Relaxed structures: Sn(100) on SrO(001) (rock salt structure)

The metal film is strained to fit the substrate, and the learned potential PET-MAD placed it. DFT then relaxed the substrate's upper half and the film's two nearest planes, with the rest of the film rigid.

The strained film alone (56 Sn atoms), relaxed in r2SCAN+rVV10:
56
Lattice="-10.9042 0 0 -3.6347 -10.9042 0 0 0 31.2096" pbc="T T F"
Sn -6.227 -10.32 15.097
Sn -3.904 -4.369 15.144
Sn -9.2 -10.18 16.563
Sn -3.691 -9.883 16.591
Sn -6.444 -4.835 16.625
Sn -9.062 -3.43 16.623
Sn -11.933 -4.447 16.656
Sn -8.379 -0.412 16.721
Sn -11.794 -8.082 16.822
Sn -6.563 -7.941 16.787
Sn -3.623 -6.8 16.792
Sn -9.255 -6.599 16.79
Sn -4.75 -2.213 17.093
Sn -1.861 -1.534 17.135
Sn -9.325 -9.735 19.515
Sn -3.889 -9.661 19.588
Sn -6.278 -5.052 19.621
Sn -11.737 -4.973 19.596
Sn -8.903 -3.466 19.562
Sn -6.49 -8.178 19.701
Sn -11.946 -8.139 19.736
Sn -9.128 -6.583 19.715
Sn -3.658 -6.535 19.704
Sn -3.416 -3.46 19.743
Sn -8.523 -0.348 19.657
Sn -3.118 -0.346 19.736
Sn -6.03 -1.966 19.779
Sn -11.383 -1.832 19.802
Sn -3.588 -9.889 22.718
Sn -9.689 -9.499 22.718
Sn -6.184 -8.331 22.718
Sn -12.285 -7.941 22.718
Sn -8.78 -6.773 22.718
Sn -3.977 -6.384 22.718
Sn -11.376 -5.215 22.718
Sn -6.573 -4.826 22.718
Sn -3.068 -3.658 22.718
Sn -9.17 -3.268 22.718
Sn -5.665 -2.1 22.718
Sn -0.862 -1.711 22.718
Sn -8.261 -0.542 22.718
Sn -3.458 -0.153 22.718
Sn -9.04 -9.889 25.652
Sn -4.237 -9.499 25.652
Sn -11.636 -8.331 25.652
Sn -6.833 -7.942 25.652
Sn -3.328 -6.773 25.652
Sn -9.429 -6.384 25.652
Sn -5.924 -5.215 25.652
Sn -12.025 -4.826 25.652
Sn -8.521 -3.658 25.652
Sn -3.718 -3.268 25.652
Sn -11.117 -2.1 25.652
Sn -6.314 -1.711 25.652
Sn -2.809 -0.542 25.652
Sn -8.91 -0.153 25.652

The substrate's slab alone (36 O and 36 Sr atoms), relaxed in r2SCAN+rVV10:
72
Lattice="-10.9042 0 0 -3.6347 -10.9042 0 0 0 31.2096" pbc="T T F"
Sr -10.904 -7.27 5.5
Sr -7.27 -7.27 5.5
Sr -3.635 -7.27 5.5
Sr -10.904 -3.635 5.5
Sr -7.27 -3.635 5.5
Sr -3.635 -3.635 5.5
Sr -7.27 -0.001 5.5
Sr -3.635 -0.001 5.5
Sr 0 -0.001 5.5
O -12.722 -9.088 5.555
O -9.087 -9.088 5.555
O -5.452 -9.088 5.555
O -9.087 -5.453 5.555
O -5.452 -5.453 5.555
O -1.817 -5.453 5.555
O -9.087 -1.818 5.555
O -5.452 -1.818 5.555
O -1.817 -1.818 5.555
Sr -12.722 -9.087 8.036
Sr -9.087 -9.087 8.036
Sr -5.452 -9.087 8.036
O -10.904 -7.269 8.036
O -7.269 -7.269 8.036
O -3.635 -7.269 8.036
Sr -9.087 -5.452 8.036
Sr -5.452 -5.452 8.036
Sr -1.817 -5.452 8.036
O -10.904 -3.635 8.036
O -7.269 -3.635 8.036
O -3.635 -3.635 8.036
Sr -9.087 -1.817 8.036
Sr -5.452 -1.817 8.036
Sr -1.817 -1.817 8.036
O -7.269 0 8.036
O -3.635 0 8.036
O 0 0 8.036
O -12.722 -9.087 10.644
O -9.087 -9.087 10.644
O -5.452 -9.087 10.644
Sr -10.904 -7.27 10.616
Sr -7.27 -7.27 10.616
Sr -3.635 -7.27 10.616
O -9.087 -5.452 10.644
O -5.452 -5.452 10.644
O -1.817 -5.452 10.644
Sr -10.904 -3.635 10.616
Sr -7.27 -3.635 10.616
Sr -3.635 -3.635 10.616
O -9.087 -1.818 10.644
O -5.452 -1.818 10.644
O -1.817 -1.818 10.644
Sr -7.27 0 10.616
Sr -3.635 0 10.616
Sr 0 0 10.616
O -10.904 -7.27 13.1
O -7.269 -7.27 13.1
O -3.635 -7.27 13.1
O -10.904 -3.635 13.1
O -7.269 -3.635 13.1
O -3.635 -3.635 13.1
O -7.269 0 13.1
O -3.635 0 13.1
O 0 0 13.1
Sr -12.722 -9.087 13.16
Sr -9.087 -9.087 13.16
Sr -5.452 -9.087 13.16
Sr -9.087 -5.452 13.16
Sr -5.452 -5.452 13.16
Sr -1.818 -5.452 13.16
Sr -9.087 -1.818 13.16
Sr -5.452 -1.818 13.16
Sr -1.818 -1.818 13.16

The strained film alone (56 Sn atoms), relaxed in r2SCAN+rVV10:
56
Lattice="-10.9042 0 0 -3.6347 -10.9042 0 0 0 31.2096" pbc="T T F"
Sn -4.033 -10.081 15.239
Sn -9.816 -9.925 15.246
Sn -6.629 -8.524 15.239
Sn -12.413 -8.368 15.246
Sn -9.225 -6.966 15.239
Sn -4.105 -6.81 15.246
Sn -11.821 -5.408 15.239
Sn -6.701 -5.252 15.245
Sn -3.514 -3.85 15.239
Sn -9.297 -3.694 15.246
Sn -6.11 -2.293 15.239
Sn -0.989 -2.137 15.245
Sn -8.706 -0.735 15.239
Sn -3.585 -0.579 15.246
Sn -9.7 -9.969 18.194
Sn -4.138 -10.034 18.19
Sn -6.734 -8.476 18.19
Sn -12.296 -8.411 18.194
Sn -9.331 -6.919 18.19
Sn -3.989 -6.853 18.194
Sn -11.927 -5.361 18.19
Sn -6.585 -5.296 18.194
Sn -3.619 -3.803 18.19
Sn -9.181 -3.738 18.194
Sn -6.215 -2.246 18.19
Sn -0.873 -2.18 18.194
Sn -8.811 -0.688 18.19
Sn -3.469 -0.622 18.194
Sn -3.874 -10.196 21.212
Sn -9.976 -9.807 21.212
Sn -6.471 -8.638 21.212
Sn -12.572 -8.249 21.212
Sn -9.067 -7.081 21.212
Sn -4.264 -6.691 21.212
Sn -11.663 -5.523 21.212
Sn -6.86 -5.134 21.212
Sn -3.355 -3.965 21.212
Sn -9.456 -3.576 21.212
Sn -5.951 -2.408 21.212
Sn -1.148 -2.018 21.212
Sn -8.548 -0.85 21.212
Sn -3.745 -0.46 21.212
Sn -9.326 -10.196 24.145
Sn -4.523 -9.807 24.145
Sn -11.923 -8.639 24.145
Sn -7.12 -8.249 24.145
Sn -3.615 -7.081 24.145
Sn -9.716 -6.691 24.145
Sn -6.211 -5.523 24.145
Sn -12.312 -5.134 24.145
Sn -8.807 -3.965 24.145
Sn -4.004 -3.576 24.145
Sn -11.403 -2.408 24.145
Sn -6.6 -2.018 24.145
Sn -3.096 -0.85 24.145
Sn -9.197 -0.46 24.145
